Relaxed structures: P63/mmc Ti2AlC(0001) on Pnnm InS(101)

8 cells of Ti2AlC(0001) on 1 of InS(101), with [11-20] along [10-1]; the film is strained by +1.2% and −2.0% in the plane and +0.3% along its normal. The learned potential PET-MAD placed the film on the substrate, for up to three pairs of terminations. DFT then relaxed up to 6 Å on each side of the interface, with the rest of the substrate held and the rest of the film rigid, and the same atoms of each slab alone.

The interface (16 Al, 16 C, 32 In, 32 S and 32 Ti atoms), relaxed in r2SCAN+rVV10:
128
Lattice="5.9813 0 0 0 10.6999 0 0 0 48" pbc="T T F"
S 3.587 1.556 6.826
S 0.596 3.794 6.784
S 0.738 7.026 6.895
S 3.728 9.033 6.898
In 3.274 6.56 7.033
In 0.283 9.495 7.027
In 1.133 1.46 7.195
In 4.133 3.897 7.192
In 0.435 6.563 9.424
In 3.429 9.486 9.431
S 0.762 1.569 9.791
S 3.756 3.79 9.792
S 3.869 7.008 9.799
S 0.878 9.044 9.797
In 4.206 1.359 10.082
In 1.222 3.999 10.094
In 3.679 6.625 12.357
In 0.689 9.425 12.357
S 4.036 1.636 12.671
S 1.046 3.714 12.671
S 1.173 6.986 12.783
S 4.163 9.064 12.783
In 1.529 1.275 13.098
In 4.52 4.075 13.098
In 1.065 6.625 15.324
In 4.056 9.425 15.324
S 1.422 1.636 15.638
S 4.413 3.714 15.638
S 4.54 6.986 15.75
S 1.549 9.064 15.75
In 4.896 1.275 16.064
In 1.906 4.075 16.064
In 4.432 6.625 18.291
In 1.442 9.425 18.291
S 4.789 1.636 18.605
S 1.798 3.714 18.605
S 1.925 6.986 18.717
S 4.916 9.064 18.717
In 2.282 1.275 19.031
In 5.273 4.075 19.031
In 1.818 6.625 21.258
In 4.809 9.425 21.258
S 2.175 1.636 21.572
S 5.165 3.714 21.572
S 5.292 6.986 21.684
S 2.301 9.064 21.684
In 5.649 1.275 21.998
In 2.658 4.075 21.998
In 5.375 6.617 24.193
In 2.393 9.39 24.267
S 5.467 1.622 24.496
S 2.581 3.759 24.491
In 0.095 4.041 24.909
In 2.938 1.32 24.999
S 2.957 7 24.995
S 5.884 9.013 24.988
In 1.465 1.474 27.438
In 3.57 6.694 27.415
In 5.813 9.351 27.464
In 5.528 4.087 27.61
S 0.926 6.77 28.133
S 2.649 9.459 28.111
S 4.259 1.483 28.168
S 2.544 4.109 28.171
Ti 2.656 2.398 29.929
Ti 1.089 5.039 29.923
Ti 4.046 5.025 29.942
Ti 2.534 7.739 29.896
Ti 5.567 7.67 29.926
Ti 1.16 10.399 29.916
Ti 4.099 10.409 29.858
Ti 5.623 2.337 29.954
C 1.078 8.609 31.045
C 4.076 8.612 31.035
C 2.626 0.576 31.057
C 5.612 0.575 31.055
C 1.121 3.262 31.092
C 4.117 3.26 31.082
C 2.575 5.934 31.071
C 5.563 5.938 31.071
Ti 1.133 1.478 32.22
Ti 4.109 1.467 32.226
Ti 2.6 4.153 32.239
Ti 5.595 4.164 32.229
Ti 1.089 6.832 32.224
Ti 4.062 6.842 32.214
Ti 2.6 9.496 32.208
Ti 5.578 9.506 32.194
Al 2.597 2.397 34.48
Al 5.588 2.397 34.48
Al 1.102 5.072 34.48
Al 4.093 5.072 34.48
Al 2.597 7.747 34.48
Al 5.588 7.747 34.48
Al 1.102 10.422 34.48
Al 4.093 10.422 34.48
Ti 1.105 1.495 36.732
Ti 4.096 1.495 36.732
Ti 2.601 4.17 36.732
Ti 5.591 4.17 36.732
Ti 1.105 6.845 36.732
Ti 4.096 6.845 36.732
Ti 2.601 9.52 36.732
Ti 5.591 9.52 36.732
C 2.601 0.6 37.882
C 5.591 0.6 37.882
C 1.105 3.275 37.882
C 4.096 3.275 37.882
C 2.601 5.95 37.882
C 5.591 5.95 37.882
C 1.105 8.625 37.882
C 4.096 8.625 37.882
Ti 2.601 2.381 39.046
Ti 5.592 2.381 39.046
Ti 1.105 5.056 39.046
Ti 4.096 5.056 39.046
Ti 2.601 7.731 39.046
Ti 5.592 7.731 39.046
Ti 1.105 10.406 39.046
Ti 4.096 10.406 39.046
Al 1.112 1.474 41.285
Al 4.103 1.474 41.285
Al 2.607 4.149 41.285
Al 5.598 4.149 41.285
Al 1.112 6.824 41.285
Al 4.103 6.824 41.285
Al 2.607 9.499 41.285
Al 5.598 9.499 41.285

The strained slab of P63/mmc Ti2AlC(0001) alone (16 Al, 16 C and 32 Ti atoms), relaxed in r2SCAN+rVV10:
64
Lattice="5.9813 0 0 0 10.6999 0 0 0 25.6" pbc="T T F"
Ti 2.578 2.346 7.113
Ti 5.569 2.346 7.113
Ti 1.082 5.021 7.113
Ti 4.073 5.021 7.113
Ti 2.578 7.696 7.113
Ti 5.568 7.696 7.113
Ti 1.082 10.37 7.113
Ti 4.073 10.37 7.113
C 2.578 0.569 8.24
C 5.568 0.569 8.24
C 1.082 3.244 8.24
C 4.073 3.244 8.24
C 2.578 5.919 8.24
C 5.568 5.919 8.24
C 1.082 8.594 8.24
C 4.073 8.594 8.24
Ti 1.082 1.464 9.415
Ti 4.073 1.464 9.415
Ti 2.578 4.139 9.415
Ti 5.568 4.139 9.415
Ti 1.082 6.814 9.415
Ti 4.073 6.814 9.415
Ti 2.578 9.489 9.415
Ti 5.568 9.489 9.415
Al 2.576 2.381 11.682
Al 5.567 2.381 11.682
Al 1.081 5.056 11.682
Al 4.072 5.056 11.682
Al 2.576 7.731 11.682
Al 5.567 7.731 11.682
Al 1.081 10.406 11.682
Al 4.072 10.406 11.682
Ti 1.085 1.479 13.935
Ti 4.075 1.479 13.935
Ti 2.58 4.154 13.935
Ti 5.571 4.154 13.935
Ti 1.085 6.829 13.935
Ti 4.075 6.829 13.935
Ti 2.58 9.504 13.935
Ti 5.571 9.504 13.935
C 2.58 0.585 15.085
C 5.571 0.585 15.085
C 1.085 3.259 15.085
C 4.075 3.259 15.085
C 2.58 5.934 15.085
C 5.571 5.934 15.085
C 1.085 8.609 15.085
C 4.075 8.609 15.085
Ti 2.58 2.365 16.248
Ti 5.571 2.365 16.248
Ti 1.085 5.04 16.248
Ti 4.075 5.04 16.248
Ti 2.58 7.715 16.248
Ti 5.571 7.715 16.248
Ti 1.085 10.39 16.248
Ti 4.075 10.39 16.248
Al 1.091 1.459 18.488
Al 4.082 1.459 18.488
Al 2.587 4.134 18.488
Al 5.577 4.134 18.488
Al 1.091 6.809 18.488
Al 4.082 6.809 18.488
Al 2.587 9.484 18.488
Al 5.577 9.484 18.488
